Relaxed structures: Pm-3m BaSnO3(110) on C2 BaTi2O5(10-1)

3 cells of BaSnO3(110) on 1 of BaTi2O5(10-1), with [001] along [010]; the film is strained by −0.7% and −5.0% in the plane and +2.0% along its normal. The learned potential PET-MAD placed the film on the substrate, for up to three pairs of terminations. DFT then relaxed up to 6 Å on each side of the interface, with the rest of the substrate held and the rest of the film rigid, and the same atoms of each slab alone.

The interface (36 Ba, 138 O, 21 Sn and 30 Ti atoms), relaxed in r2SCAN+rVV10:
225
Lattice="3.9172 0 0 0 17.3775 0 0 0 57.6" pbc="T T F"
O 0.03 3.427 7.236
O 0.038 12.363 7.2
Ti 1.995 12.001 7.45
O 0.03 0.455 7.73
Ba 0.008 5.756 7.886
O 1.989 10.566 8.282
Ti 0.034 2.125 8.365
O 1.995 13.441 8.641
Ba 1.982 16.753 8.904
O 1.991 2.061 8.973
O 1.995 7.57 9.142
Ti 0.035 13.365 9.165
O 1.985 4.86 9.258
Ba 0.012 9.345 10.092
O 0.053 14.831 10.162
O 0.027 12.117 10.318
O 0.035 2.97 10.391
Ti 2.007 3.447 10.419
Ti 1.905 6.406 10.531
O 0.028 0.16 10.642
O 0.045 6.39 10.6
O 1.984 10.168 11.834
O 2.028 15.816 11.815
Ti 0.055 1.494 11.9
O 1.996 1.895 11.931
O 1.99 4.621 11.851
Ti 3.81 16.001 11.867
O 2 7.479 12.139
Ba 1.963 12.906 12.136
O 0.03 0.107 13.111
Ti 1.99 9.014 13.144
O 0.035 3.047 13.273
Ba 0.01 6.046 13.391
O 0.044 14.735 13.391
O 0.035 9.044 13.508
Ti 1.99 3.078 13.637
O 0.03 11.985 13.671
Ba 1.961 16.57 14.722
O 2.009 4.583 14.759
O 1.981 1.869 14.875
O 1.997 10.159 14.852
Ti 0.046 10.636 14.866
Ti 3.829 13.537 14.912
O 2.018 13.586 14.947
O 1.987 7.394 14.997
O 0.028 11.876 16.237
O 0.059 5.683 16.288
Ti 1.871 5.732 16.322
O 0.022 0.022 16.359
Ti 2.005 8.634 16.368
O 0.038 9.11 16.382
Ba 0.003 2.699 16.512
O 0.051 14.687 16.475
O 1.989 7.284 17.564
Ti 0.032 16.192 17.597
O 1.993 10.225 17.726
O 2.002 4.535 17.843
Ba 1.969 13.223 17.843
O 1.993 16.222 17.961
O 1.989 1.785 18.124
Ti 0.032 10.255 18.09
Ba 0.003 6.37 19.175
O 0.051 11.76 19.212
Ti 2.005 0.435 19.319
O 0.022 9.047 19.328
O 0.038 17.337 19.305
Ti 1.871 3.337 19.365
O 0.059 3.386 19.399
O 0.028 14.571 19.45
O 1.987 1.675 20.69
O 2.018 12.861 20.74
O 1.981 7.199 20.812
Ti 3.829 12.91 20.775
Ti 0.046 15.811 20.821
O 1.997 16.287 20.835
O 2.009 4.486 20.928
Ba 1.961 9.876 20.965
Ti 1.99 5.991 22.05
O 0.03 14.461 22.016
O 0.035 0.025 22.179
Ba 0.01 3.023 22.296
O 0.044 11.712 22.296
O 0.035 6.021 22.414
Ti 1.99 0.055 22.543
O 0.03 8.962 22.576
Ba 1.961 13.547 23.628
O 2.009 1.56 23.665
O 1.997 7.136 23.758
Ti 0.046 7.613 23.772
Ti 3.829 10.514 23.818
O 2.015 10.554 23.834
O 1.981 16.224 23.78
O 1.986 4.363 23.931
O 0.026 8.886 25.084
O 0.063 2.638 25.203
Ti 1.86 2.692 25.222
Ti 2.006 5.597 25.316
O 0.043 11.695 25.344
O 0.017 14.332 25.332
O 0.037 6.082 25.374
Ba 3.913 16.985 25.504
O 1.988 4.231 26.489
Ba 1.969 10.066 26.507
Ti 0.026 13.154 26.607
O 1.992 7.088 26.718
O 2.002 1.506 26.759
O 1.983 13.222 27.01
Ti 0.035 7.017 27.206
O 1.963 16.206 27.265
Ba 3.916 3.228 28.045
O 0.024 8.759 27.977
O 0.019 11.467 28.105
O 0.011 14.44 28.152
Ti 1.898 0.321 28.33
Ti 2.032 14.6 28.337
O 0.032 5.841 28.431
O 0.053 0.551 28.46
Ti 0.017 10.094 29.166
O 1.977 10.424 29.679
O 1.982 2.138 29.84
O 1.996 16.49 29.856
O 1.974 13.758 30.009
O 1.978 7.715 30.261
O 0.018 3.759 31.006
Ba 0.019 6.464 31.043
Ba 0.013 0.581 31.203
O 0.018 9.676 31.193
Ba 0.017 12.431 31.312
Sn 1.976 3.425 31.396
Sn 1.976 15.188 31.45
Sn 1.977 9.266 31.453
O 0.018 15.2 31.616
O 1.977 4.956 32.754
O 1.977 10.829 32.807
O 1.977 2.096 32.858
O 1.977 13.688 32.891
O 1.976 16.654 32.867
O 1.976 7.998 33.043
Sn 1.976 6.431 34.316
Sn 1.976 12.225 34.337
Sn 1.976 0.642 34.36
O 0.018 0.71 34.38
Ba 0.018 3.556 34.389
O 0.018 6.36 34.366
Ba 0.018 9.352 34.407
O 0.018 12.227 34.367
Ba 0.018 15.128 34.378
O 1.976 2.09 35.836
O 1.976 4.987 35.836
O 1.976 7.883 35.836
O 1.976 10.779 35.836
O 1.976 13.675 35.836
O 1.976 16.572 35.836
Ba 0.018 0.642 37.322
O 0.018 3.538 37.322
Sn 1.976 3.538 37.322
Ba 0.018 6.435 37.322
O 0.018 9.331 37.322
Sn 1.976 9.331 37.322
Ba 0.018 12.227 37.322
O 0.018 15.123 37.322
Sn 1.976 15.123 37.322
O 1.976 2.09 38.809
O 1.976 4.987 38.809
O 1.976 7.883 38.809
O 1.976 10.779 38.809
O 1.976 13.675 38.809
O 1.976 16.572 38.809
O 0.018 0.642 40.295
Sn 1.976 0.642 40.295
Ba 0.018 3.538 40.295
O 0.018 6.435 40.295
Sn 1.976 6.435 40.295
Ba 0.018 9.331 40.295
O 0.018 12.227 40.295
Sn 1.976 12.227 40.295
Ba 0.018 15.123 40.295
O 1.976 2.09 41.782
O 1.976 4.987 41.782
O 1.976 7.883 41.782
O 1.976 10.779 41.782
O 1.976 13.675 41.782
O 1.976 16.572 41.782
Ba 0.018 0.642 43.268
O 0.018 3.538 43.268
Sn 1.976 3.538 43.268
Ba 0.018 6.435 43.268
O 0.018 9.331 43.268
Sn 1.976 9.331 43.268
Ba 0.018 12.227 43.268
O 0.018 15.123 43.268
Sn 1.976 15.123 43.268
O 1.976 2.09 44.755
O 1.976 4.987 44.755
O 1.976 7.883 44.755
O 1.976 10.779 44.755
O 1.976 13.675 44.755
O 1.976 16.572 44.755
O 0.018 0.636 46.245
Ba 0.017 3.564 46.196
O 0.018 6.428 46.245
Ba 0.017 9.357 46.196
O 0.018 12.221 46.245
Ba 0.017 15.149 46.196
Sn 1.976 0.64 46.253
Sn 1.976 6.433 46.253
Sn 1.976 12.225 46.253
O 1.977 2.186 47.602
O 1.977 7.979 47.602
O 1.977 13.771 47.602
O 1.976 5.034 47.814
O 1.976 10.827 47.814
O 1.976 16.619 47.814
Sn 1.977 3.466 49.167
Sn 1.977 9.258 49.167
Sn 1.977 15.05 49.167
Ba 0.018 0.752 49.389
O 0.018 3.93 49.441
Ba 0.018 6.544 49.389
O 0.018 9.722 49.441
Ba 0.018 12.337 49.389
O 0.018 15.515 49.441
O 1.976 1.965 50.413
O 1.976 7.757 50.413
O 1.976 13.55 50.413

The strained slab of Pm-3m BaSnO3(110) alone (21 Ba, 63 O and 21 Sn atoms), relaxed in r2SCAN+rVV10:
105
Lattice="3.9172 0 0 0 17.3775 0 0 0 33.6" pbc="T T F"
O 1.976 1.962 6.683
O 1.976 7.755 6.682
O 1.976 13.547 6.682
Ba 0.017 0.727 7.687
O 0.017 3.894 7.692
Ba 0.017 6.519 7.686
O 0.017 9.687 7.692
Ba 0.017 12.311 7.687
O 0.017 15.479 7.692
Sn 1.976 3.443 7.938
Sn 1.976 9.236 7.938
Sn 1.976 15.028 7.938
O 1.976 5.01 9.285
O 1.976 10.803 9.285
O 1.976 16.595 9.286
O 1.976 2.157 9.496
O 1.976 7.949 9.496
O 1.976 13.742 9.496
Sn 1.976 0.616 10.839
Sn 1.976 6.408 10.839
Sn 1.976 12.201 10.839
O 0.017 0.615 10.866
Ba 0.017 3.542 10.891
O 0.017 6.408 10.866
Ba 0.017 9.334 10.891
O 0.017 12.2 10.866
Ba 0.017 15.127 10.891
O 1.976 2.069 12.34
O 1.976 4.965 12.34
O 1.976 7.862 12.34
O 1.976 10.758 12.34
O 1.976 13.654 12.34
O 1.976 16.55 12.34
Ba 0.017 0.621 13.827
O 0.017 3.517 13.827
Sn 1.976 3.517 13.827
Ba 0.017 6.413 13.827
O 0.017 9.31 13.827
Sn 1.976 9.31 13.827
Ba 0.017 12.206 13.827
O 0.017 15.102 13.827
Sn 1.976 15.102 13.827
O 1.976 2.069 15.313
O 1.976 4.965 15.313
O 1.976 7.862 15.313
O 1.976 10.758 15.313
O 1.976 13.654 15.313
O 1.976 16.55 15.313
O 0.017 0.621 16.8
Sn 1.976 0.621 16.8
Ba 0.017 3.517 16.8
O 0.017 6.413 16.8
Sn 1.976 6.413 16.8
Ba 0.017 9.31 16.8
O 0.017 12.206 16.8
Sn 1.976 12.206 16.8
Ba 0.017 15.102 16.8
O 1.976 2.069 18.286
O 1.976 4.965 18.286
O 1.976 7.862 18.286
O 1.976 10.758 18.286
O 1.976 13.654 18.286
O 1.976 16.55 18.286
Ba 0.017 0.621 19.773
O 0.017 3.517 19.773
Sn 1.976 3.517 19.773
Ba 0.017 6.413 19.773
O 0.017 9.31 19.773
Sn 1.976 9.31 19.773
Ba 0.017 12.206 19.773
O 0.017 15.102 19.773
Sn 1.976 15.102 19.773
O 1.976 2.069 21.259
O 1.976 4.965 21.259
O 1.976 7.862 21.259
O 1.976 10.758 21.259
O 1.976 13.654 21.259
O 1.976 16.55 21.259
O 0.017 0.615 22.75
Ba 0.017 3.543 22.701
O 0.017 6.407 22.75
Ba 0.017 9.335 22.701
O 0.017 12.2 22.75
Ba 0.017 15.128 22.701
Sn 1.976 0.619 22.758
Sn 1.976 6.412 22.758
Sn 1.976 12.204 22.758
O 1.976 2.165 24.106
O 1.976 7.957 24.106
O 1.976 13.75 24.106
O 1.975 5.013 24.319
O 1.975 10.806 24.319
O 1.975 16.598 24.319
Sn 1.976 3.444 25.672
Sn 1.976 9.237 25.672
Sn 1.976 15.029 25.672
Ba 0.018 0.731 25.893
O 0.017 3.909 25.946
Ba 0.018 6.523 25.893
O 0.017 9.701 25.946
Ba 0.018 12.316 25.893
O 0.017 15.494 25.946
O 1.976 1.943 26.918
O 1.976 7.736 26.918
O 1.976 13.528 26.918

The interface (36 Ba, 138 O, 21 Sn and 30 Ti atoms), relaxed in r2SCAN+rVV10:
225
Lattice="3.9172 0 0 0 17.3775 0 0 0 57.6" pbc="T T F"
O 0.073 0.146 6.788
O 2.093 15.557 7.606
O 1.999 10.411 7.708
Ti 0.028 1.39 8.034
Ti 3.818 15.978 7.963
O 1.991 1.862 8.065
O 1.991 7.493 8.261
Ba 1.997 12.821 8.271
Ti 1.998 9.161 8.873
O 3.871 0.004 9.235
O 0.033 3.143 9.213
O 0.096 14.669 9.344
Ba 0.021 6.356 9.431
O 0.037 9.169 9.502
Ti 1.982 3.021 9.713
O 0.049 11.978 9.726
O 2.007 4.58 10.748
Ti 0.074 10.519 10.847
O 1.998 10.141 10.871
Ba 1.938 16.492 10.878
O 1.97 1.849 10.959
Ti 3.847 13.428 11.039
O 2.047 13.602 10.989
O 1.989 7.333 11.142
Ti 1.854 5.734 12.34
O 0.035 11.919 12.265
O 0.014 0.026 12.444
O 0.065 5.65 12.353
Ti 2.014 8.616 12.426
O 0.042 9.119 12.435
O 0.069 14.714 12.52
Ba 3.914 2.747 12.623
O 1.989 7.284 13.631
Ti 0.032 16.192 13.665
O 1.993 10.225 13.794
O 2.002 4.535 13.911
Ba 1.969 13.223 13.911
O 1.993 16.222 14.029
O 1.989 1.785 14.191
Ti 0.032 10.255 14.158
Ba 0.003 6.37 15.243
O 0.051 11.76 15.28
Ti 2.005 0.435 15.386
Ti 1.871 3.337 15.433
O 0.022 9.047 15.395
O 0.038 17.337 15.373
O 0.059 3.386 15.467
O 0.028 14.571 15.518
O 1.987 1.675 16.758
O 2.018 12.861 16.808
Ti 3.829 12.91 16.843
O 1.981 7.199 16.88
Ti 0.046 15.811 16.889
O 1.997 16.287 16.902
O 2.009 4.486 16.995
Ba 1.961 9.876 17.032
Ti 1.99 5.991 18.117
O 0.03 14.461 18.084
O 0.035 0.025 18.246
Ba 0.01 3.023 18.364
O 0.044 11.712 18.364
O 0.035 6.021 18.482
Ti 1.99 0.055 18.611
O 0.03 8.962 18.644
O 2.009 1.56 19.733
Ba 1.961 13.547 19.696
O 1.997 7.136 19.826
Ti 0.046 7.613 19.839
O 1.981 16.224 19.848
Ti 3.829 10.514 19.886
O 2.018 10.563 19.92
O 1.987 4.371 19.971
O 0.028 8.853 21.21
O 0.059 2.66 21.261
Ti 1.871 2.709 21.295
Ti 2.005 5.611 21.342
O 0.022 14.377 21.333
O 0.038 6.087 21.355
O 0.051 11.664 21.448
Ba 0.003 17.053 21.485
O 1.989 4.261 22.537
Ti 0.032 13.168 22.57
O 1.993 7.202 22.699
O 2.002 1.512 22.817
Ba 1.969 10.2 22.817
O 1.993 13.199 22.935
Ti 0.032 7.232 23.063
O 1.989 16.139 23.097
Ba 0.005 3.326 24.077
O 0.054 8.736 24.165
O 0.022 6.04 24.314
O 0.038 14.304 24.288
Ti 2.007 14.78 24.295
Ti 1.865 0.3 24.372
O 0.07 0.405 24.4
O 0.023 11.517 24.448
O 1.991 16.085 25.579
O 1.98 4.183 25.72
O 2.024 9.809 25.704
Ti 3.82 9.944 25.679
O 1.995 13.279 25.847
Ti 0.058 12.828 25.864
O 2.007 1.456 26.025
Ba 1.96 6.866 25.972
Ti 1.993 3.048 26.989
O 0.035 11.407 26.991
O 0.033 14.233 27.21
Ba 0.021 17.034 27.242
O 0.046 8.675 27.267
O 0.034 2.977 27.512
O 0.016 5.982 27.716
Ti 1.994 14.236 27.787
O 1.987 15.878 28.402
Ba 1.965 10.428 28.529
O 1.978 4.179 28.634
Ti 3.868 7.516 28.762
Ti 0.099 4.431 28.85
O 2.018 7.682 28.942
O 1.991 12.976 29.008
O 0.049 6.117 30.253
O 0.031 9.224 30.317
O 0.024 3.426 30.471
O 0.025 15.017 30.597
Ba 1.983 13.689 31.42
O 1.983 10.904 31.467
Ba 1.978 7.682 31.647
O 1.983 16.906 31.726
Ba 1.983 2.123 31.826
Sn 0.024 10.561 31.842
Sn 0.023 4.895 31.901
Sn 0.024 16.413 31.907
O 1.983 4.93 32.076
O 0.024 0.609 33.237
O 0.025 12.101 33.191
O 0.023 6.397 33.298
O 0.024 9.228 33.307
O 0.024 3.429 33.358
O 0.024 15.111 33.454
Sn 0.024 13.554 34.748
Sn 0.024 1.978 34.801
O 1.983 1.969 34.813
Ba 1.982 4.887 34.822
Sn 0.024 7.771 34.796
O 1.982 7.828 34.82
Ba 1.982 10.69 34.824
O 1.983 13.505 34.828
Ba 1.982 16.469 34.833
O 0.024 0.53 36.276
O 0.024 3.426 36.276
O 0.024 6.322 36.276
O 0.024 9.219 36.276
O 0.024 12.115 36.276
O 0.024 15.011 36.276
Ba 1.982 1.978 37.762
Sn 0.024 4.874 37.762
O 1.982 4.874 37.762
Ba 1.982 7.771 37.762
Sn 0.024 10.667 37.762
O 1.982 10.667 37.762
Ba 1.982 13.563 37.762
Sn 0.024 16.459 37.762
O 1.982 16.459 37.762
O 0.024 0.53 39.249
O 0.024 3.426 39.249
O 0.024 6.322 39.249
O 0.024 9.219 39.249
O 0.024 12.115 39.249
O 0.024 15.011 39.249
Sn 0.024 1.978 40.735
O 1.982 1.978 40.735
Ba 1.982 4.874 40.735
Sn 0.024 7.771 40.735
O 1.982 7.771 40.735
Ba 1.982 10.667 40.735
Sn 0.024 13.563 40.735
O 1.982 13.563 40.735
Ba 1.982 16.459 40.735
O 0.024 0.53 42.222
O 0.024 3.426 42.222
O 0.024 6.322 42.222
O 0.024 9.219 42.222
O 0.024 12.115 42.222
O 0.024 15.011 42.222
Ba 1.982 1.978 43.708
Sn 0.024 4.874 43.708
O 1.982 4.874 43.708
Ba 1.982 7.771 43.708
Sn 0.024 10.667 43.708
O 1.982 10.667 43.708
Ba 1.982 13.563 43.708
Sn 0.024 16.459 43.708
O 1.982 16.459 43.708
O 0.024 0.53 45.195
O 0.024 3.426 45.195
O 0.024 6.322 45.195
O 0.024 9.219 45.195
O 0.024 12.115 45.195
O 0.024 15.011 45.195
Ba 1.982 4.9 46.636
Ba 1.982 10.692 46.636
Ba 1.982 16.485 46.636
Sn 0.024 1.976 46.693
O 1.982 1.972 46.685
Sn 0.024 7.769 46.693
O 1.982 7.764 46.685
Sn 0.024 13.561 46.693
O 1.982 13.557 46.685
O 0.024 3.522 48.042
O 0.024 9.314 48.042
O 0.024 15.107 48.042
O 0.023 0.578 48.254
O 0.023 6.37 48.254
O 0.023 12.162 48.254
Sn 0.024 4.801 49.608
Sn 0.024 10.594 49.608
Sn 0.024 16.386 49.608
Ba 1.983 2.088 49.829
Ba 1.983 7.88 49.829
Ba 1.983 13.673 49.829
O 1.982 5.266 49.882
O 1.982 11.058 49.882
O 1.982 16.851 49.882
O 0.024 3.3 50.854
O 0.024 9.093 50.854
O 0.024 14.885 50.854

The interface (36 Ba, 138 O, 21 Sn and 30 Ti atoms), relaxed in r2SCAN+rVV10:
225
Lattice="3.9172 0 0 0 17.3775 0 0 0 57.6" pbc="T T F"
O 0.098 6.058 6.619
O 0.053 0.104 6.892
Ti 1.947 6.056 7.058
O 2.076 15.549 7.752
O 1.993 10.419 7.917
Ti 3.826 16.033 8.035
O 1.986 1.82 8.134
Ti 0.029 1.427 8.153
O 1.995 7.51 8.193
O 1.99 4.814 8.264
Ba 1.979 12.902 8.457
Ti 1.995 9.185 9.053
O 3.883 0.011 9.33
O 0.028 3.038 9.355
O 0.077 14.66 9.528
O 0.035 9.151 9.609
Ti 1.986 3.111 9.722
Ba 0.007 6.177 9.74
O 0.035 11.989 9.859
O 1.975 1.896 10.98
O 2.011 4.546 11.004
O 1.995 10.161 10.961
Ti 0.054 10.58 11.022
Ba 1.947 16.588 10.966
Ti 3.84 13.51 11.131
O 2.032 13.584 11.131
O 1.985 7.373 11.239
O 0.028 11.876 12.419
O 0.022 0.022 12.542
O 0.059 5.683 12.47
Ti 1.871 5.732 12.505
Ti 2.005 8.634 12.551
O 0.038 9.11 12.564
Ba 0.003 2.699 12.694
O 0.051 14.687 12.657
O 1.989 7.284 13.746
Ti 0.032 16.192 13.78
O 1.993 10.225 13.908
O 2.002 4.535 14.026
Ba 1.969 13.223 14.026
O 1.993 16.222 14.144
O 1.989 1.785 14.306
Ti 0.032 10.255 14.273
Ba 0.003 6.37 15.358
O 0.051 11.76 15.395
Ti 2.005 0.435 15.501
Ti 1.871 3.337 15.547
O 0.022 9.047 15.51
O 0.038 17.337 15.488
O 0.059 3.386 15.582
O 0.028 14.571 15.633
O 1.987 1.675 16.872
O 2.018 12.861 16.923
O 1.981 7.199 16.995
Ti 3.829 12.91 16.957
Ti 0.046 15.811 17.003
O 1.997 16.287 17.017
O 2.009 4.486 17.11
Ba 1.961 9.876 17.147
Ti 1.99 5.991 18.232
O 0.03 14.461 18.199
O 0.035 0.025 18.361
Ba 0.01 3.023 18.479
O 0.044 11.712 18.479
O 0.035 6.021 18.596
Ti 1.99 0.055 18.725
O 0.03 8.962 18.759
O 2.009 1.56 19.848
Ba 1.961 13.547 19.811
O 1.997 7.136 19.941
Ti 0.046 7.613 19.954
Ti 3.829 10.514 20
O 2.018 10.563 20.035
O 1.981 16.224 19.963
O 1.987 4.371 20.085
O 0.028 8.853 21.325
O 0.059 2.66 21.376
Ti 1.871 2.709 21.41
O 0.022 14.377 21.448
Ti 2.005 5.611 21.456
O 0.038 6.087 21.47
O 0.051 11.664 21.563
Ba 0.003 17.053 21.6
O 1.989 4.261 22.652
Ti 0.032 13.168 22.685
O 1.993 7.202 22.814
O 2.002 1.512 22.932
Ba 1.969 10.2 22.932
O 1.993 13.199 23.049
Ti 0.032 7.232 23.178
O 1.989 16.139 23.212
Ba 0.005 3.376 24.203
O 0.037 8.764 24.21
O 0.03 11.614 24.436
O 0.035 14.342 24.385
Ti 2.004 14.762 24.391
Ti 1.862 0.27 24.463
O 0.07 0.402 24.515
O 0.027 6.074 24.485
O 1.986 16.046 25.71
Ti 3.885 9.81 25.827
O 1.999 9.872 25.756
Ti 0.037 12.759 25.838
O 1.992 13.233 25.897
O 1.98 4.107 25.969
O 2.006 1.344 26.175
Ba 1.975 6.854 26.262
Ti 1.987 2.874 27.15
O 0.027 11.419 27.064
O 0.031 8.695 27.232
O 0.03 14.214 27.282
Ba 0.02 17.002 27.38
O 0.031 2.796 27.638
Ti 1.988 14.167 27.752
O 0.025 5.772 27.993
Ba 1.971 10.518 28.484
O 1.986 15.754 28.541
Ti 0.029 4.335 28.86
O 1.989 3.781 28.988
O 1.986 13.095 29.157
O 0.028 16.501 30.559
O 0.027 10.403 30.68
O 0.029 4.649 30.769
Ba 1.986 14.944 30.954
O 1.988 6.534 31.744
O 1.987 0.772 31.922
Ba 1.988 3.314 31.888
Ba 1.987 9.19 32.016
Sn 0.028 11.904 31.99
O 1.987 12.112 31.999
Sn 0.028 0.295 32.075
Sn 0.029 6.139 32.06
O 0.028 13.444 33.35
O 0.029 1.933 33.37
O 0.029 7.668 33.381
O 0.029 4.804 33.538
O 0.029 10.542 33.533
O 0.029 16.428 33.609
Sn 0.029 3.259 34.942
O 1.987 3.341 34.941
O 1.987 9.014 34.912
Ba 1.987 12.063 34.926
Sn 0.029 14.852 34.862
Ba 1.987 0.35 34.989
Ba 1.988 6.184 35.011
Sn 0.029 9.099 34.968
O 1.987 14.854 35.062
O 0.029 1.836 36.423
O 0.029 4.732 36.423
O 0.029 7.628 36.423
O 0.029 10.525 36.423
O 0.029 13.421 36.423
O 0.029 16.317 36.423
Sn 0.029 0.388 37.91
O 1.987 0.388 37.91
Ba 1.987 3.284 37.91
Sn 0.029 6.18 37.91
O 1.987 6.18 37.91
Ba 1.987 9.077 37.91
Sn 0.029 11.973 37.91
O 1.987 11.973 37.91
Ba 1.987 14.869 37.91
O 0.029 1.836 39.396
O 0.029 4.732 39.396
O 0.029 7.628 39.396
O 0.029 10.525 39.396
O 0.029 13.421 39.396
O 0.029 16.317 39.396
Ba 1.987 0.388 40.883
Sn 0.029 3.284 40.883
O 1.987 3.284 40.883
Ba 1.987 6.18 40.883
Sn 0.029 9.077 40.883
O 1.987 9.077 40.883
Ba 1.987 11.973 40.883
Sn 0.029 14.869 40.883
O 1.987 14.869 40.883
O 0.029 1.836 42.369
O 0.029 4.732 42.369
O 0.029 7.628 42.369
O 0.029 10.525 42.369
O 0.029 13.421 42.369
O 0.029 16.317 42.369
Sn 0.029 0.388 43.856
O 1.987 0.388 43.856
Ba 1.987 3.284 43.856
Sn 0.029 6.18 43.856
O 1.987 6.18 43.856
Ba 1.987 9.077 43.856
Sn 0.029 11.973 43.856
O 1.987 11.973 43.856
Ba 1.987 14.869 43.856
O 0.029 1.836 45.342
O 0.029 4.732 45.342
O 0.029 7.628 45.342
O 0.029 10.525 45.342
O 0.029 13.421 45.342
O 0.029 16.317 45.342
Ba 1.987 0.414 46.783
Sn 0.029 3.282 46.841
O 1.988 3.278 46.832
Ba 1.987 6.206 46.783
Sn 0.029 9.075 46.841
O 1.988 9.07 46.832
Ba 1.987 11.999 46.783
Sn 0.029 14.867 46.841
O 1.988 14.863 46.832
O 0.029 4.828 48.189
O 0.029 10.62 48.189
O 0.029 16.413 48.189
O 0.028 1.884 48.401
O 0.028 7.676 48.401
O 0.028 13.469 48.401
Sn 0.029 0.315 49.755
Sn 0.029 6.107 49.755
Sn 0.029 11.9 49.755
O 1.987 0.779 50.029
Ba 1.988 3.394 49.976
O 1.987 6.572 50.029
Ba 1.988 9.186 49.976
O 1.987 12.364 50.029
Ba 1.988 14.979 49.976
O 0.029 4.606 51.001
O 0.029 10.399 51.001
O 0.029 16.191 51.001
